Relaxed structures from a DFT study of the reaction N2(g) → N2* (addition to dangling bonds; one N atom bonds to each site) at two neighbouring top atoms (bare Si and bare Si) on otherwise H-covered 4H-SiC(0001)

They can include metastable forms and reference structures, such as a clean host or a free molecule. Learned potentials proposed many of the starting structures, and made any amorphous part.

A slab (C48H22N2Si48), relaxed in r2SCAN+rVV10 with the first 36 atoms held:
120
Lattice="10.6518 0 0 -5.3259 9.2247 0 0 0 25" pbc="T T F"
H 1.775 0 6
H 7.101 0 6
H -0.888 1.538 6
H 4.438 1.538 6
H 1.775 3.075 6
H 7.101 3.075 6
H -0.888 4.612 6
H 4.438 4.612 6
H -3.551 6.15 6
H 1.775 6.15 6
H -0.888 7.687 6
H 4.438 7.687 6
C 1.775 0 7.08
C 7.101 0 7.08
C -0.888 1.538 7.08
C 4.438 1.538 7.08
C 1.775 3.075 7.08
C 7.101 3.075 7.08
C -0.888 4.612 7.08
C 4.438 4.612 7.08
C -3.551 6.15 7.08
C 1.775 6.15 7.08
C -0.888 7.687 7.08
C 4.438 7.687 7.08
Si 3.551 0 7.707
Si 8.877 0 7.707
Si 0.888 1.538 7.707
Si 6.213 1.538 7.707
Si -1.775 3.075 7.707
Si 3.551 3.075 7.707
Si 0.888 4.612 7.707
Si 6.213 4.612 7.707
Si -1.775 6.15 7.707
Si 3.551 6.15 7.707
Si -4.438 7.687 7.707
Si 0.888 7.687 7.707
C 3.551 0 9.589
C 8.875 -0.001 9.587
C 0.888 1.537 9.589
C 6.213 1.537 9.589
C -1.776 3.076 9.588
C 3.551 3.076 9.589
C 0.888 4.613 9.589
C 6.214 4.613 9.589
C 3.551 6.149 9.59
C -1.775 6.15 9.59
C -4.438 7.686 9.588
C 0.887 7.687 9.589
Si 5.326 0 10.223
Si 2.664 1.538 10.222
Si 7.989 1.538 10.221
Si -0.001 3.077 10.221
Si 5.327 3.076 10.223
Si -2.663 4.613 10.223
Si 2.663 4.612 10.226
Si 0 6.149 10.225
Si 5.326 6.15 10.224
Si -2.663 7.687 10.223
Si 2.662 7.686 10.223
Si 5.324 9.223 10.219
C 5.327 0 12.115
C 2.665 1.539 12.112
C 7.99 1.538 12.11
C -0.002 3.078 12.11
C 5.328 3.076 12.111
C -2.663 4.613 12.114
C 2.663 4.612 12.117
C 0 6.149 12.114
C 5.325 6.15 12.116
C -2.662 7.689 12.117
C 2.662 7.686 12.113
C 5.324 9.222 12.105
Si 3.553 0.003 12.737
Si 0.886 1.542 12.723
Si 6.216 1.54 12.738
Si -1.775 3.076 12.741
Si 3.55 3.077 12.747
Si 6.214 4.612 12.743
Si -1.773 6.148 12.742
Si 3.549 6.149 12.745
Si -4.44 7.689 12.736
Si 0.887 7.685 12.743
Si 3.55 9.224 12.736
Si 0.891 4.608 12.751
C 3.551 0.008 14.64
C 0.877 1.536 14.597
C 6.218 1.538 14.618
C -1.773 3.076 14.626
C 3.561 3.076 14.627
C 0.888 4.611 14.636
C 6.215 4.615 14.628
C -1.774 6.149 14.626
C 3.55 6.15 14.631
C -4.438 7.689 14.64
C 0.886 7.687 14.628
C 3.549 9.223 14.62
Si 1.766 0.026 15.147
Si 7.1 0.001 15.241
Si 9.761 1.535 15.238
Si 7.103 3.074 15.244
Si -0.887 7.681 15.249
Si 4.428 7.69 15.25
Si 4.451 1.553 15.255
Si 1.78 3.055 15.282
Si -0.883 4.611 15.253
Si 4.439 4.612 15.253
Si -3.543 6.144 15.25
Si 1.773 6.146 15.254
H 7.103 0.006 16.732
H -0.873 1.53 16.728
H 4.495 1.553 16.742
H 7.102 3.069 16.734
H -0.897 4.614 16.743
H 4.44 4.616 16.743
H -3.542 6.146 16.74
H 1.776 6.157 16.744
H -0.89 7.683 16.74
H 4.429 7.698 16.74
N 1.873 0.399 16.986
N -3.588 9.121 18.003

A slab (C48H22N2Si48), relaxed in r2SCAN+rVV10 with the first 36 atoms held:
120
Lattice="10.6518 0 0 -5.3259 9.2247 0 0 0 25" pbc="T T F"
H 1.775 0 6
H 7.101 0 6
H -0.888 1.538 6
H 4.438 1.538 6
H 1.775 3.075 6
H 7.101 3.075 6
H -0.888 4.612 6
H 4.438 4.612 6
H -3.551 6.15 6
H 1.775 6.15 6
H -0.888 7.687 6
H 4.438 7.687 6
C 1.775 0 7.08
C 7.101 0 7.08
C -0.888 1.538 7.08
C 4.438 1.538 7.08
C 1.775 3.075 7.08
C 7.101 3.075 7.08
C -0.888 4.612 7.08
C 4.438 4.612 7.08
C -3.551 6.15 7.08
C 1.775 6.15 7.08
C -0.888 7.687 7.08
C 4.438 7.687 7.08
Si 3.551 0 7.707
Si 8.877 0 7.707
Si 0.888 1.538 7.707
Si 6.213 1.538 7.707
Si -1.775 3.075 7.707
Si 3.551 3.075 7.707
Si 0.888 4.612 7.707
Si 6.213 4.612 7.707
Si -1.775 6.15 7.707
Si 3.551 6.15 7.707
Si -4.438 7.687 7.707
Si 0.888 7.687 7.707
C 3.551 0 9.589
C 8.876 0 9.589
C 0.888 1.537 9.589
C 6.214 1.537 9.588
C -1.775 3.075 9.589
C 3.551 3.075 9.589
C 0.887 4.613 9.589
C 6.214 4.612 9.588
C -1.776 6.15 9.588
C 3.55 6.15 9.588
C -4.438 7.687 9.589
C 0.888 7.687 9.588
Si 0 0 10.223
Si 5.327 0 10.222
Si 2.663 1.537 10.223
Si 7.989 1.538 10.224
Si 0 3.075 10.223
Si 5.327 3.075 10.222
Si -2.663 4.612 10.224
Si 2.663 4.612 10.223
Si 5.325 6.149 10.222
Si -0.001 6.151 10.222
Si -2.663 7.687 10.223
Si 2.663 7.687 10.224
C 5.327 0 12.111
C 10.651 -0.001 12.113
C 2.663 1.537 12.116
C 7.989 1.538 12.114
C -0.001 3.076 12.113
C 5.327 3.075 12.111
C -2.663 4.613 12.114
C 2.663 4.612 12.114
C 5.324 6.148 12.11
C -0.001 6.152 12.11
C -2.663 7.687 12.114
C 2.663 7.687 12.114
Si 3.551 -0.001 12.74
Si 8.876 0 12.743
Si 0.889 1.538 12.739
Si 6.213 1.537 12.741
Si -1.775 3.075 12.743
Si 3.551 3.075 12.74
Si 0.887 4.614 12.737
Si 6.213 4.612 12.741
Si 3.551 6.15 12.742
Si -1.775 6.15 12.742
Si 0.887 7.687 12.741
Si 6.213 7.686 12.737
C 3.559 0 14.627
C 8.877 0 14.628
C 0.881 1.538 14.631
C 6.214 1.537 14.626
C -1.775 3.075 14.628
C 3.559 3.075 14.627
C 0.881 4.623 14.622
C 6.214 4.612 14.625
C 3.55 6.149 14.628
C -1.776 6.151 14.628
C 0.888 7.688 14.625
C 6.207 7.677 14.622
Si 7.1 0 15.245
Si 1.775 3.083 15.22
Si 7.101 3.075 15.245
Si -0.89 4.613 15.249
Si 4.44 4.614 15.249
Si 7.101 6.147 15.248
Si 1.775 6.153 15.248
Si -0.885 7.685 15.249
Si 4.436 7.686 15.249
Si -3.551 9.217 15.22
Si 4.441 1.538 15.251
Si 9.76 1.537 15.254
H 7.099 0 16.736
H 4.443 1.538 16.741
H 9.756 1.537 16.744
H 7.099 3.075 16.736
H -0.887 4.613 16.739
H 4.442 4.613 16.74
H 7.099 6.148 16.738
H 1.773 6.151 16.738
H -0.884 7.687 16.74
H 4.439 7.687 16.739
N 1.719 0.997 18.841
N 1.691 2.09 18.839
